Relaxed crystal structures

MnO2 (P63/m), relaxed in r2SCAN+U:
{"group": "P6_3/m", "cell": {"a": 8.648, "c": 2.853}, "sites": [["Mn", "6h", 0.6361, 0.982, 0.25], ["O", "6h", 0.5282, 0.1277, 0.25], ["O", "6h", 0.2057, 0.8964, 0.25]]}

LiMn3O6 (Pnnm), relaxed in r2SCAN+U:
{"group": "Pnnm", "cell": {"a": 13.759, "b": 4.975, "c": 2.87}, "sites": [["Li", "2d", 0, 0.5, 0.5], ["Mn", "2a", 0, 0, 0], ["Mn", "4g", 0.1792, 0.8535, 0.5], ["O", "4g", 0.092, 0.7165, 0], ["O", "4g", 0.0715, 0.1524, 0.5], ["O", "4g", 0.2543, 0.5166, 0.5]]}

LiMn3O6 (Pmn21), relaxed in r2SCAN+U:
{"group": "Pmn2_1", "cell": {"a": 2.855, "b": 5, "c": 13.835}, "sites": [["Li", "2a", 0.5, 0.2899, 0.008], ["Mn", "2a", 0, 0.7925, 0.0127], ["Mn", "2a", 0.5, 0.612, 0.1923], ["Mn", "2a", 0.5, 0.9169, 0.8354], ["O", "2a", 0, 0.5006, 0.1014], ["O", "2a", 0, 0.0661, 0.918], ["O", "2a", 0.5, 0.9478, 0.0792], ["O", "2a", 0.5, 0.6408, 0.9372], ["O", "2a", 0.5, 0.2406, 0.2705], ["O", "2a", 0.5, 0.2373, 0.7634]]}

MnO2 (P42/m), relaxed in r2SCAN+U:
{"group": "P4_2/m", "cell": {"a": 9.344, "c": 2.864}, "sites": [["Mn", "2d", 0.5, 0, 0], ["Mn", "4j", 0.7658, 0.9825, 0.5], ["O", "4j", 0.6702, 0.8879, 0], ["O", "4j", 0.5951, 0.0949, 0.5], ["O", "4j", 0.9159, 0.8475, 0.5]]}

LiMn3O6 (P2/m), relaxed in r2SCAN+U:
{"group": "P2/m", "cell": {"a": 9.59, "b": 2.852, "c": 9.442, "beta": 70.11}, "sites": [["Li", "2n", 0.2676, 0.5, 0.2249], ["Mn", "1d", 0.5, 0, 0], ["Mn", "1f", 0, 0.5, 0.5], ["Mn", "2n", 0.7563, 0.5, 0.0627], ["Mn", "2m", 0.944, 0, 0.256], ["O", "2m", 0.7088, 0, 0.9458], ["O", "2n", 0.4894, 0.5, 0.1364], ["O", "2n", 0.9613, 0.5, 0.8654], ["O", "2n", 0.862, 0.5, 0.3985], ["O", "2m", 0.0934, 0, 0.3645], ["O", "2m", 0.7871, 0, 0.1812]]}

LiMn3O6 (P2/m), relaxed in r2SCAN+U:
{"group": "P2/m", "cell": {"a": 14.115, "b": 2.853, "c": 5.208, "beta": 91.75}, "sites": [["Li", "2m", 0.2816, 0, 0.5695], ["Mn", "1a", 0, 0, 0], ["Mn", "2n", 0.1757, 0.5, 1.0469], ["Mn", "2m", 0.3674, 0, 1.0103], ["Mn", "1h", 0.5, 0.5, 0.5], ["O", "2n", 0.0542, 0.5, 0.1974], ["O", "2m", 0.121, 0, 0.8458], ["O", "2m", 0.2281, 0, 0.2395], ["O", "2n", 0.2876, 0.5, 0.8485], ["O", "2m", 0.4261, 0, 0.6282], ["O", "2n", 0.4246, 0.5, 0.1902]]}

MnO2 (I41/amd), relaxed in r2SCANh:
{"group": "I4_1/amd", "origin": 1, "cell": {"a": 3.682, "c": 8.863}, "sites": [["Mn", "4a", 0, 0, 0], ["O", "8e", 0, 0, 0.2104]]}
